Relaxed point defects in Sc3Si5 (P-62m)

Each is one defect in a periodic cell, named by the atoms that it adds and removes. Nearby atoms may have rearranged, and its site needn't be the most stable one. Unless it was free, the lattice is the bulk crystal's, which may come from another functional.

Al in place of one Sc atom (AlSc17Si30), relaxed in r2SCAN:
48
Lattice="6.3018 0 -7.7682 -3.1509 5.4575 -7.7682 3.1509 5.4575 7.7682" pbc="T T T"
Si 3.963 4.078 -9.732
Si 1.635 5.457 -9.742
Si 3.963 6.837 -9.732
Sc 5.155 2.017 -7.768
Sc 2.057 3.516 -7.769
Al -2.394 5.457 -7.769
Sc 5.425 5.457 -7.778
Sc 2.057 7.399 -7.769
Sc 5.155 8.898 -7.768
Si 0.047 3.676 -5.877
Si 0.047 7.239 -5.877
Si 3.167 1.827 -5.825
Si 6.327 3.678 -5.831
Si 3.969 4.084 -5.816
Si 1.626 5.457 -5.808
Si 3.969 6.831 -5.816
Si 6.327 7.237 -5.831
Si 3.167 9.088 -5.825
Sc 5.185 1.979 -3.899
Sc 2.05 3.49 -3.878
Sc -0.84 5.457 -3.866
Sc 5.442 5.457 -3.877
Sc 2.05 7.425 -3.878
Sc 5.185 8.936 -3.899
Si 0.875 1.466 -2.003
Si 3.973 4.053 -1.956
Si 3.973 6.862 -1.956
Si 0.875 9.449 -2.003
Si 3.202 1.783 -1.892
Si 6.32 3.64 -1.941
Si 0.021 3.67 -1.941
Si 1.618 5.457 -1.94
Si 7.862 5.457 -1.92
Si 0.021 7.245 -1.941
Si 6.32 7.275 -1.941
Si 3.202 9.132 -1.892
Sc 2.061 3.5 0.002
Sc 5.413 5.457 0.008
Sc 2.061 7.415 0.002
Si 7.844 5.457 1.918
Si 0.867 1.467 2.007
Si 3.973 4.045 1.964
Si 1.639 5.457 1.958
Si 3.973 6.87 1.964
Si 0.867 9.448 2.007
Sc 2.047 3.495 3.895
Sc 5.456 5.457 3.859
Sc 2.047 7.42 3.895

Al in place of one Si atom (AlSc18Si29), relaxed in r2SCAN:
48
Lattice="6.3018 0 -7.7682 -3.1509 5.4575 -7.7682 3.1509 5.4575 7.7682" pbc="T T T"
Si 1.587 5.457 -13.587
Si 3.942 4.069 -9.709
Si 1.566 5.457 -9.668
Si 3.942 6.846 -9.709
Sc 5.16 1.965 -7.765
Sc 2.013 3.406 -7.8
Sc -0.877 5.457 -7.765
Sc 5.395 5.457 -7.758
Sc 2.013 7.509 -7.8
Sc 5.16 8.95 -7.765
Si 3.145 1.785 -5.825
Si 0.027 3.646 -5.827
Si 6.289 3.643 -5.827
Si 3.922 4.044 -5.826
Al 1.698 5.457 -5.83
Si 3.922 6.871 -5.826
Si 0.027 7.269 -5.827
Si 6.289 7.272 -5.827
Si 3.145 9.13 -5.825
Sc 5.163 1.961 -3.879
Sc 2.007 3.408 -3.852
Sc -0.879 5.457 -3.879
Sc 5.396 5.457 -3.9
Sc 2.007 7.507 -3.852
Sc 5.163 8.954 -3.879
Si 6.303 3.656 -1.961
Si 3.942 4.074 -1.951
Si 1.557 5.457 -1.982
Si 3.942 6.841 -1.951
Si 6.303 7.259 -1.961
Si 0.793 1.383 -1.934
Si 3.15 1.81 -1.929
Si -0.008 3.638 -1.938
Si 7.885 5.457 -1.943
Si -0.008 7.277 -1.938
Si 3.15 9.105 -1.929
Si 0.793 9.532 -1.934
Sc 2.005 3.499 -0.005
Sc 5.413 5.457 -0.013
Sc 2.005 7.416 -0.005
Si 0.817 1.406 1.943
Si 3.936 4.088 1.941
Si 1.557 5.457 1.939
Si 3.936 6.827 1.941
Si 0.817 9.508 1.943
Sc 2.009 3.493 3.88
Sc 5.414 5.457 3.896
Sc 2.009 7.422 3.88
